Relaxed structures from a DFT study of CHCCHCHCHC adsorbed on Pt(111)

They can include metastable forms and reference structures, such as a clean host or a free molecule. Learned potentials proposed many of the starting structures, and made any amorphous part.

A slab (C6H4Pt76), relaxed in rev-vdW-DF2 with the first 38 atoms held:
86
Lattice="12.1874 0 0 -6.0937 10.5546 0 0 0 25" pbc="T T F"
Pt 0 0 6
Pt 4.811 0.555 6
Pt 9.622 1.111 6
Pt 2.245 1.667 6
Pt 7.056 2.222 6
Pt -0.321 2.777 6
Pt 4.49 3.333 6
Pt 9.301 3.889 6
Pt 1.924 4.444 6
Pt 6.735 5 6
Pt -0.641 5.555 6
Pt 4.169 6.111 6
Pt -3.207 6.666 6
Pt 1.604 7.222 6
Pt 6.414 7.777 6
Pt -0.962 8.333 6
Pt 3.849 8.888 6
Pt -3.528 9.444 6
Pt 1.283 9.999 6
Pt 3.207 0.37 8.283
Pt 8.018 0.926 8.283
Pt 0.641 1.481 8.283
Pt 5.452 2.037 8.283
Pt 10.263 2.592 8.283
Pt 2.886 3.148 8.283
Pt 7.697 3.703 8.283
Pt 0.321 4.259 8.283
Pt 5.132 4.814 8.283
Pt -2.245 5.37 8.283
Pt 2.566 5.925 8.283
Pt 7.377 6.481 8.283
Pt 0 7.036 8.283
Pt 4.811 7.592 8.283
Pt -2.566 8.147 8.283
Pt 2.245 8.703 8.283
Pt -5.132 9.258 8.283
Pt -0.321 9.814 8.283
Pt 4.49 10.369 8.283
Pt 1.6 0.181 10.532
Pt 6.425 0.751 10.548
Pt 11.21 1.285 10.532
Pt 1.278 2.958 10.534
Pt -1.298 4.066 10.528
Pt 0.965 5.725 10.533
Pt 3.216 7.386 10.532
Pt 0.64 8.502 10.525
Pt -1.924 9.619 10.518
Pt 2.891 10.17 10.532
Pt 3.857 1.863 10.55
Pt 8.629 2.405 10.571
Pt 6.107 3.538 10.6
Pt 3.554 4.602 10.57
Pt 8.316 5.188 10.605
Pt 5.794 6.279 10.603
Pt -1.629 6.835 10.551
Pt -4.175 7.95 10.569
Pt 5.463 9.043 10.552
Pt -0.019 0.032 12.831
Pt 4.796 0.488 12.795
Pt 9.609 1.099 12.837
Pt 2.212 1.663 12.832
Pt -0.316 2.777 12.829
Pt 9.353 3.854 12.826
Pt 1.928 4.432 12.832
Pt -0.619 5.542 12.829
Pt 4.121 6.12 12.827
Pt 1.606 7.208 12.833
Pt -0.924 8.325 12.827
Pt 3.835 8.898 12.838
Pt -3.514 9.494 12.819
Pt 1.293 9.955 12.824
Pt 7.05 2.157 12.949
Pt 4.46 3.282 12.947
Pt -3.101 6.705 12.934
Pt 6.373 7.886 12.935
Pt 6.739 5.001 13.074
C 7.432 6.612 14.084
C 5.796 2.816 14.463
C 6.34 4.071 14.819
H 5.479 2.09 15.224
C 7.501 6.769 15.487
H -4.279 7.719 15.846
C 6.552 4.561 16.093
C 7.093 5.82 16.41
H 6.271 3.904 16.923
H 7.202 6.07 17.467

A slab (C6H4Pt76), relaxed in rev-vdW-DF2 with the first 38 atoms held:
86
Lattice="12.1874 0 0 -6.0937 10.5546 0 0 0 25" pbc="T T F"
Pt 0 0 6
Pt 4.811 0.555 6
Pt 9.622 1.111 6
Pt 2.245 1.667 6
Pt 7.056 2.222 6
Pt -0.321 2.777 6
Pt 4.49 3.333 6
Pt 9.301 3.889 6
Pt 1.924 4.444 6
Pt 6.735 5 6
Pt -0.641 5.555 6
Pt 4.169 6.111 6
Pt -3.207 6.666 6
Pt 1.604 7.222 6
Pt 6.414 7.777 6
Pt -0.962 8.333 6
Pt 3.849 8.888 6
Pt -3.528 9.444 6
Pt 1.283 9.999 6
Pt 3.207 0.37 8.283
Pt 8.018 0.926 8.283
Pt 0.641 1.481 8.283
Pt 5.452 2.037 8.283
Pt 10.263 2.592 8.283
Pt 2.886 3.148 8.283
Pt 7.697 3.703 8.283
Pt 0.321 4.259 8.283
Pt 5.132 4.814 8.283
Pt -2.245 5.37 8.283
Pt 2.566 5.925 8.283
Pt 7.377 6.481 8.283
Pt 0 7.036 8.283
Pt 4.811 7.592 8.283
Pt -2.566 8.147 8.283
Pt 2.245 8.703 8.283
Pt -5.132 9.258 8.283
Pt -0.321 9.814 8.283
Pt 4.49 10.369 8.283
Pt 11.227 1.3 10.528
Pt 3.883 1.846 10.544
Pt 8.675 2.409 10.534
Pt 1.297 2.965 10.511
Pt 6.112 3.516 10.532
Pt 3.544 4.639 10.527
Pt 8.358 5.192 10.523
Pt 5.804 6.316 10.528
Pt 5.455 9.085 10.521
Pt 1.628 0.174 10.559
Pt 6.422 0.713 10.599
Pt -1.256 4.107 10.575
Pt 0.962 5.75 10.568
Pt -1.574 6.849 10.578
Pt 3.205 7.41 10.559
Pt -4.138 7.994 10.587
Pt 0.634 8.523 10.587
Pt -1.916 9.61 10.566
Pt 2.837 10.179 10.632
Pt 0.017 0.03 12.842
Pt 2.207 1.741 12.809
Pt 7.096 2.239 12.819
Pt -0.292 2.763 12.834
Pt 4.528 3.4 12.833
Pt 9.315 3.872 12.837
Pt 1.982 4.436 12.816
Pt 6.77 4.994 12.827
Pt 4.286 6.105 12.832
Pt -3.252 6.607 12.831
Pt 1.833 7.225 12.846
Pt 3.998 8.906 12.849
Pt 4.753 0.689 12.851
Pt 9.684 1.15 12.857
Pt 6.462 7.795 12.851
Pt -1.068 8.279 12.869
Pt -0.633 5.43 13.022
Pt -3.568 9.471 13.028
Pt 1.44 10.007 13.097
C 0.046 7.023 13.95
C -1.048 9.679 14.329
C -2.344 10.229 14.458
C 1.043 7.488 14.857
C 0.224 9.928 14.982
C 1.229 8.926 15.118
H 3.361 0.206 15.333
H 1.534 6.797 15.549
H 6.428 0.294 15.565
H 2.085 9.178 15.749

A slab (C6H4Pt76), relaxed in rev-vdW-DF2 with the first 38 atoms held:
86
Lattice="12.1874 0 0 -6.0937 10.5546 0 0 0 25" pbc="T T F"
Pt 0 0 6
Pt 4.811 0.555 6
Pt 9.622 1.111 6
Pt 2.245 1.667 6
Pt 7.056 2.222 6
Pt -0.321 2.777 6
Pt 4.49 3.333 6
Pt 9.301 3.889 6
Pt 1.924 4.444 6
Pt 6.735 5 6
Pt -0.641 5.555 6
Pt 4.169 6.111 6
Pt -3.207 6.666 6
Pt 1.604 7.222 6
Pt 6.414 7.777 6
Pt -0.962 8.333 6
Pt 3.849 8.888 6
Pt -3.528 9.444 6
Pt 1.283 9.999 6
Pt 3.207 0.37 8.283
Pt 8.018 0.926 8.283
Pt 0.641 1.481 8.283
Pt 5.452 2.037 8.283
Pt 10.263 2.592 8.283
Pt 2.886 3.148 8.283
Pt 7.697 3.703 8.283
Pt 0.321 4.259 8.283
Pt 5.132 4.814 8.283
Pt -2.245 5.37 8.283
Pt 2.566 5.925 8.283
Pt 7.377 6.481 8.283
Pt 0 7.036 8.283
Pt 4.811 7.592 8.283
Pt -2.566 8.147 8.283
Pt 2.245 8.703 8.283
Pt -5.132 9.258 8.283
Pt -0.321 9.814 8.283
Pt 4.49 10.369 8.283
Pt 11.215 1.297 10.534
Pt 1.291 2.953 10.531
Pt -1.28 4.069 10.525
Pt 8.35 5.188 10.519
Pt 0.98 5.73 10.535
Pt 5.775 6.305 10.525
Pt -1.587 6.867 10.547
Pt 3.204 7.402 10.528
Pt -4.154 7.981 10.548
Pt 5.45 9.082 10.534
Pt 2.875 10.188 10.529
Pt 1.619 0.178 10.555
Pt 6.395 0.749 10.605
Pt 3.868 1.842 10.604
Pt 8.621 2.402 10.571
Pt 6.092 3.513 10.558
Pt 3.554 4.596 10.57
Pt 0.63 8.52 10.556
Pt -1.905 9.659 10.611
Pt 12.169 0.026 12.832
Pt 9.619 1.134 12.836
Pt 2.217 1.71 12.823
Pt -0.314 2.781 12.832
Pt 9.351 3.905 12.828
Pt 1.953 4.458 12.841
Pt 6.769 5.087 12.792
Pt -0.607 5.52 12.83
Pt 4.171 6.163 12.828
Pt -3.203 6.631 12.815
Pt 1.627 7.216 12.839
Pt 6.382 7.797 12.833
Pt 3.85 8.909 12.83
Pt 1.335 10.008 12.82
Pt -0.918 8.234 12.925
Pt -3.617 9.411 12.924
Pt 7.105 2.309 12.956
Pt 4.52 3.428 12.954
Pt 4.799 0.52 13.087
C -1.984 9.47 14.101
C 5.741 2.709 14.466
C 5.198 1.457 14.825
H 6.056 3.434 15.23
C -2.059 9.311 15.504
H -2.467 8.362 15.863
C 4.981 0.971 16.099
C -1.655 10.267 16.42
H 5.258 1.632 16.928
H -1.765 10.023 17.479

A slab (C6H4Pt76), relaxed in rev-vdW-DF2 with the first 38 atoms held:
86
Lattice="12.1874 0 0 -6.0937 10.5546 0 0 0 25" pbc="T T F"
Pt 0 0 6
Pt 4.811 0.555 6
Pt 9.622 1.111 6
Pt 2.245 1.667 6
Pt 7.056 2.222 6
Pt -0.321 2.777 6
Pt 4.49 3.333 6
Pt 9.301 3.889 6
Pt 1.924 4.444 6
Pt 6.735 5 6
Pt -0.641 5.555 6
Pt 4.169 6.111 6
Pt -3.207 6.666 6
Pt 1.604 7.222 6
Pt 6.414 7.777 6
Pt -0.962 8.333 6
Pt 3.849 8.888 6
Pt -3.528 9.444 6
Pt 1.283 9.999 6
Pt 3.207 0.37 8.283
Pt 8.018 0.926 8.283
Pt 0.641 1.481 8.283
Pt 5.452 2.037 8.283
Pt 10.263 2.592 8.283
Pt 2.886 3.148 8.283
Pt 7.697 3.703 8.283
Pt 0.321 4.259 8.283
Pt 5.132 4.814 8.283
Pt -2.245 5.37 8.283
Pt 2.566 5.925 8.283
Pt 7.377 6.481 8.283
Pt 0 7.036 8.283
Pt 4.811 7.592 8.283
Pt -2.566 8.147 8.283
Pt 2.245 8.703 8.283
Pt -5.132 9.258 8.283
Pt -0.321 9.814 8.283
Pt 4.49 10.369 8.283
Pt 6.406 0.737 10.527
Pt 3.53 4.625 10.544
Pt 5.782 6.284 10.534
Pt 3.22 7.406 10.525
Pt 0.639 8.509 10.528
Pt 5.486 9.067 10.524
Pt -1.93 9.609 10.527
Pt 2.895 10.186 10.519
Pt 1.629 0.183 10.585
Pt 11.243 1.314 10.614
Pt 3.835 1.859 10.563
Pt 8.638 2.411 10.555
Pt 1.27 2.959 10.599
Pt 6.039 3.503 10.592
Pt -1.299 4.04 10.58
Pt 8.326 5.162 10.565
Pt 0.962 5.733 10.553
Pt -1.613 6.817 10.556
Pt -4.137 7.904 10.581
Pt 4.828 0.474 12.815
Pt 9.554 1.043 12.839
Pt 6.998 2.167 12.849
Pt 1.987 4.575 12.84
Pt 6.653 4.961 12.846
Pt -0.469 5.591 12.806
Pt 4.212 6.165 12.837
Pt 1.674 7.309 12.834
Pt 6.431 7.739 12.845
Pt -0.938 8.336 12.821
Pt 3.871 8.902 12.821
Pt 1.28 9.989 12.829
Pt 2.256 1.518 12.907
Pt 9.174 3.795 12.902
Pt -3.514 9.347 12.853
Pt 6.1 10.457 12.853
Pt -0.431 2.656 13.012
Pt 4.47 3.3 13.038
Pt -3.22 6.645 13.045
C -2.191 5.23 13.984
C 1.886 3.304 14.354
C 3.152 2.683 14.463
C -1.013 5.015 14.783
C 0.622 2.917 14.979
C -0.649 3.574 14.994
H 3.538 2.178 15.356
H -1.414 3.014 15.547
H -0.679 5.754 15.521
H 0.666 1.984 15.554

A slab (C6H4Pt76), relaxed in rev-vdW-DF2 with the first 38 atoms held:
86
Lattice="12.1874 0 0 -6.0937 10.5546 0 0 0 25" pbc="T T F"
Pt 0 0 6
Pt 4.811 0.555 6
Pt 9.622 1.111 6
Pt 2.245 1.667 6
Pt 7.056 2.222 6
Pt -0.321 2.777 6
Pt 4.49 3.333 6
Pt 9.301 3.889 6
Pt 1.924 4.444 6
Pt 6.735 5 6
Pt -0.641 5.555 6
Pt 4.169 6.111 6
Pt -3.207 6.666 6
Pt 1.604 7.222 6
Pt 6.414 7.777 6
Pt -0.962 8.333 6
Pt 3.849 8.888 6
Pt -3.528 9.444 6
Pt 1.283 9.999 6
Pt 3.207 0.37 8.283
Pt 8.018 0.926 8.283
Pt 0.641 1.481 8.283
Pt 5.452 2.037 8.283
Pt 10.263 2.592 8.283
Pt 2.886 3.148 8.283
Pt 7.697 3.703 8.283
Pt 0.321 4.259 8.283
Pt 5.132 4.814 8.283
Pt -2.245 5.37 8.283
Pt 2.566 5.925 8.283
Pt 7.377 6.481 8.283
Pt 0 7.036 8.283
Pt 4.811 7.592 8.283
Pt -2.566 8.147 8.283
Pt 2.245 8.703 8.283
Pt -5.132 9.258 8.283
Pt -0.321 9.814 8.283
Pt 4.49 10.369 8.283
Pt 1.606 0.187 10.527
Pt 6.427 0.747 10.528
Pt 11.224 1.299 10.524
Pt 3.872 1.88 10.55
Pt 8.659 2.42 10.523
Pt 1.288 2.971 10.529
Pt -1.297 4.083 10.537
Pt 0.965 5.739 10.534
Pt 0.657 8.503 10.518
Pt -1.91 9.631 10.515
Pt 2.902 10.173 10.52
Pt 6.106 3.562 10.613
Pt 3.551 4.635 10.557
Pt 8.29 5.188 10.638
Pt 5.793 6.285 10.641
Pt -1.624 6.84 10.552
Pt 3.244 7.376 10.579
Pt -4.162 7.944 10.559
Pt 5.478 9.045 10.582
Pt -0.014 0.11 12.838
Pt 4.844 0.521 12.819
Pt 9.627 1.128 12.828
Pt 2.23 1.672 12.821
Pt 7.105 2.169 12.803
Pt -0.301 2.809 12.83
Pt 9.345 3.853 12.834
Pt 1.924 4.45 12.819
Pt -0.599 5.553 12.836
Pt 1.605 7.239 12.842
Pt -0.907 8.344 12.818
Pt 3.816 8.958 12.847
Pt -3.468 9.501 12.784
Pt 1.302 9.982 12.823
Pt 4.46 3.209 12.885
Pt 4.115 6.172 12.938
Pt -3.063 6.684 12.916
Pt 6.381 7.994 12.917
Pt 6.778 4.944 13.322
C 7.532 6.64 14.046
C 5.192 4.011 14.543
C 5.025 5.396 14.589
C 7.05 7.53 15.047
H 5.493 3.401 15.402
H -4.447 8.32 15.356
C 5.044 6.263 15.743
C 5.94 7.268 15.932
H 4.248 6.097 16.475
H 5.839 7.919 16.802
